Relaxed structures from a DFT study of CoI2 adsorbed on Al/Co-terminated CoAl(110)

They can include metastable forms and reference structures, such as a clean host or a free molecule. Learned potentials proposed many of the starting structures, and made any amorphous part.

A slab (Al32Co33I2, net moment 1.5 μB), relaxed in rev-vdW-DF2 with the first 32 atoms held:
67
Lattice="9.8332 0 0 -3.2777 9.2708 0 0 0 22.5" pbc="T T F"
Al 0 0 6
Co 2.458 0 6
Al 4.917 0 6
Co 7.375 0 6
Co -0.819 2.318 6
Al 1.639 2.318 6
Co 4.097 2.318 6
Al 6.555 2.318 6
Al -1.639 4.635 6
Co 0.819 4.635 6
Al 3.278 4.635 6
Co 5.736 4.635 6
Co -2.458 6.953 6
Al 0 6.953 6
Co 2.458 6.953 6
Al 4.917 6.953 6
Co 0.819 1.159 8.007
Al 3.278 1.159 8.007
Co 5.736 1.159 8.007
Al 8.194 1.159 8.007
Al 0 3.477 8.007
Co 2.458 3.477 8.007
Al 4.917 3.477 8.007
Co 7.375 3.477 8.007
Co -0.819 5.794 8.007
Al 1.639 5.794 8.007
Co 4.097 5.794 8.007
Al 6.555 5.794 8.007
Al -1.639 8.112 8.007
Co 0.819 8.112 8.007
Al 3.278 8.112 8.007
Co 5.736 8.112 8.007
Co 2.468 0.005 9.991
Al 4.91 0.005 10.037
Al 9.818 0.007 10.041
Co -0.82 2.318 9.995
Al 1.639 2.325 9.991
Co 4.097 2.318 9.991
Al 6.556 2.31 9.991
Al -1.624 4.629 10.041
Co 0.809 4.646 10.009
Al 3.285 4.63 10.037
Co 5.727 4.63 9.991
Co -2.458 6.953 9.991
Al -0.001 6.955 10.031
Co 2.458 6.953 10.003
Al 4.917 6.952 10.031
Co 4.108 9.26 10.009
Co 0.849 1.247 11.933
Co 5.771 1.208 11.938
Co 2.424 3.428 11.939
Co 7.345 3.389 11.933
Al 1.707 5.734 12.048
Al 6.6 5.664 11.985
Co 4.117 5.841 12.021
Co 0.799 8.065 12.021
Al -1.683 8.242 11.985
Al 3.21 8.172 12.048
Al 8.229 1.137 12.136
Al 3.319 1.159 12.134
Al -0.034 3.499 12.136
Al 4.875 3.477 12.134
Co -0.793 5.856 12.054
Co 5.709 8.05 12.054
Co -2.459 6.953 13.756
I 4.912 6.891 14.333
I 0.004 7.016 14.333

A slab (Al32Co33I2, net moment 1.5 μB), relaxed in rev-vdW-DF2 with the first 32 atoms held:
67
Lattice="9.8332 0 0 -3.2777 9.2708 0 0 0 22.5" pbc="T T F"
Al 0 0 6
Co 2.458 0 6
Al 4.917 0 6
Co 7.375 0 6
Co -0.819 2.318 6
Al 1.639 2.318 6
Co 4.097 2.318 6
Al 6.555 2.318 6
Al -1.639 4.635 6
Co 0.819 4.635 6
Al 3.278 4.635 6
Co 5.736 4.635 6
Co -2.458 6.953 6
Al 0 6.953 6
Co 2.458 6.953 6
Al 4.917 6.953 6
Co 0.819 1.159 8.007
Al 3.278 1.159 8.007
Co 5.736 1.159 8.007
Al 8.194 1.159 8.007
Al 0 3.477 8.007
Co 2.458 3.477 8.007
Al 4.917 3.477 8.007
Co 7.375 3.477 8.007
Co -0.819 5.794 8.007
Al 1.639 5.794 8.007
Co 4.097 5.794 8.007
Al 6.555 5.794 8.007
Al -1.639 8.112 8.007
Co 0.819 8.112 8.007
Al 3.278 8.112 8.007
Co 5.736 8.112 8.007
Al 4.915 0 10.031
Co 7.361 0.006 10.009
Co -0.82 2.318 9.995
Al 1.627 2.329 10.041
Co 4.097 2.318 9.991
Al 6.566 2.306 10.041
Al -1.632 4.638 9.992
Co 0.833 4.629 10.009
Al 3.279 4.636 10.03
Co 5.738 4.646 9.991
Al 4.924 6.948 10.037
Co -2.458 6.953 9.991
Al -0.007 6.958 10.036
Co 2.458 6.953 10.003
Co -0.821 9.26 9.99
Al 6.549 9.269 9.992
Co 0.748 1.102 11.934
Co 7.448 3.533 11.933
Co -0.853 5.745 11.938
Co 5.771 8.161 11.939
Al 3.142 1.157 11.983
Al 5.054 3.478 11.986
Al 1.56 5.838 12.047
Co 4.061 5.76 12.021
Co 0.857 8.145 12.021
Al 3.357 8.068 12.047
Co 5.688 1.113 12.055
Al 8.163 1.183 12.136
Al 0.033 3.452 12.136
Co 2.508 3.522 12.054
Al 6.542 5.832 12.134
Al -1.625 8.073 12.133
Co 4.092 2.319 13.757
I 3.332 4.663 14.334
I 1.579 9.248 14.332

A slab (Al32Co33I2, net moment 3 μB), relaxed in rev-vdW-DF2 with the first 32 atoms held:
67
Lattice="9.8332 0 0 -3.2777 9.2708 0 0 0 22.5" pbc="T T F"
Al 0 0 6
Co 2.458 0 6
Al 4.917 0 6
Co 7.375 0 6
Co -0.819 2.318 6
Al 1.639 2.318 6
Co 4.097 2.318 6
Al 6.555 2.318 6
Al -1.639 4.635 6
Co 0.819 4.635 6
Al 3.278 4.635 6
Co 5.736 4.635 6
Co -2.458 6.953 6
Al 0 6.953 6
Co 2.458 6.953 6
Al 4.917 6.953 6
Co 0.819 1.159 8.007
Al 3.278 1.159 8.007
Co 5.736 1.159 8.007
Al 8.194 1.159 8.007
Al 0 3.477 8.007
Co 2.458 3.477 8.007
Al 4.917 3.477 8.007
Co 7.375 3.477 8.007
Co -0.819 5.794 8.007
Al 1.639 5.794 8.007
Co 4.097 5.794 8.007
Al 6.555 5.794 8.007
Al -1.639 8.112 8.007
Co 0.819 8.112 8.007
Al 3.278 8.112 8.007
Co 5.736 8.112 8.007
Al 0 0 10.002
Al 4.917 0 10.048
Co 7.357 0.013 10.013
Al 1.641 2.316 9.992
Co 4.116 2.306 10.013
Al 6.569 2.336 9.999
Co 9.008 2.33 10
Co 0.806 4.637 10
Al 3.278 4.636 10.002
Co 5.75 4.634 10
Co -2.452 6.941 10
Al -0.013 6.934 9.999
Co 2.44 6.965 10.013
Al 4.915 6.955 9.992
Co -0.802 9.258 10.013
Al -1.639 4.635 10.082
Co 0.837 1.195 11.916
Co 2.431 3.448 11.916
Co 4.125 5.824 11.915
Co 5.718 8.076 11.915
Co 5.789 1.235 11.996
Co 7.326 3.408 12.031
Co -0.77 5.863 12.032
Co 0.766 8.036 11.996
Al 8.288 1.102 12.068
Al 3.251 1.178 12.139
Al -0.016 3.488 12.129
Al 4.831 3.547 12.068
Al 1.724 5.724 12.068
Al 6.572 5.783 12.129
Al 3.304 8.093 12.141
Al -1.734 8.169 12.068
Co 4.917 0.001 13.715
I 6.499 2.238 14.362
I 0.058 7.034 14.361

A slab (Al32Co33I2, net moment 1.1 μB), relaxed in rev-vdW-DF2 with the first 32 atoms held:
67
Lattice="9.8332 0 0 -3.2777 9.2708 0 0 0 22.5" pbc="T T F"
Al 0 0 6
Co 2.458 0 6
Al 4.917 0 6
Co 7.375 0 6
Co -0.819 2.318 6
Al 1.639 2.318 6
Co 4.097 2.318 6
Al 6.555 2.318 6
Al -1.639 4.635 6
Co 0.819 4.635 6
Al 3.278 4.635 6
Co 5.736 4.635 6
Co -2.458 6.953 6
Al 0 6.953 6
Co 2.458 6.953 6
Al 4.917 6.953 6
Co 0.819 1.159 8.007
Al 3.278 1.159 8.007
Co 5.736 1.159 8.007
Al 8.194 1.159 8.007
Al 0 3.477 8.007
Co 2.458 3.477 8.007
Al 4.917 3.477 8.007
Co 7.375 3.477 8.007
Co -0.819 5.794 8.007
Al 1.639 5.794 8.007
Co 4.097 5.794 8.007
Al 6.555 5.794 8.007
Al -1.639 8.112 8.007
Co 0.819 8.112 8.007
Al 3.278 8.112 8.007
Co 5.736 8.112 8.007
Al 0 -0.001 10.041
Co 2.437 0.015 10.016
Co -0.819 2.318 10.009
Al 1.639 2.318 10.041
Co 4.097 2.318 9.994
Al 6.555 2.317 10.041
Al -1.639 4.636 10.041
Co 0.826 4.645 9.989
Al 3.285 4.644 10.004
Co 5.757 4.62 10.016
Al 4.911 6.943 10.004
Co -2.458 6.953 9.994
Al 0.005 6.963 10.004
Co 2.458 6.953 9.983
Al 1.631 9.263 10.004
Co 4.09 9.261 9.989
Co 5.686 1.116 11.929
Co 2.509 3.519 11.929
Co 4.107 5.787 11.934
Co -0.796 5.856 11.929
Co 5.712 8.05 11.929
Co 0.809 8.119 11.934
Al 8.14 1.081 12.022
Al 0.055 3.554 12.021
Co 0.801 1.172 12.059
Al 3.279 1.155 12.109
Al 4.916 3.48 12.109
Co 7.393 3.464 12.059
Al 1.664 5.83 12.141
Al 6.552 5.794 12.109
Al -1.635 8.112 12.109
Al 3.252 8.076 12.141
Co -0.819 2.318 13.756
I 1.05 1 14.639
I 7.148 3.64 14.639
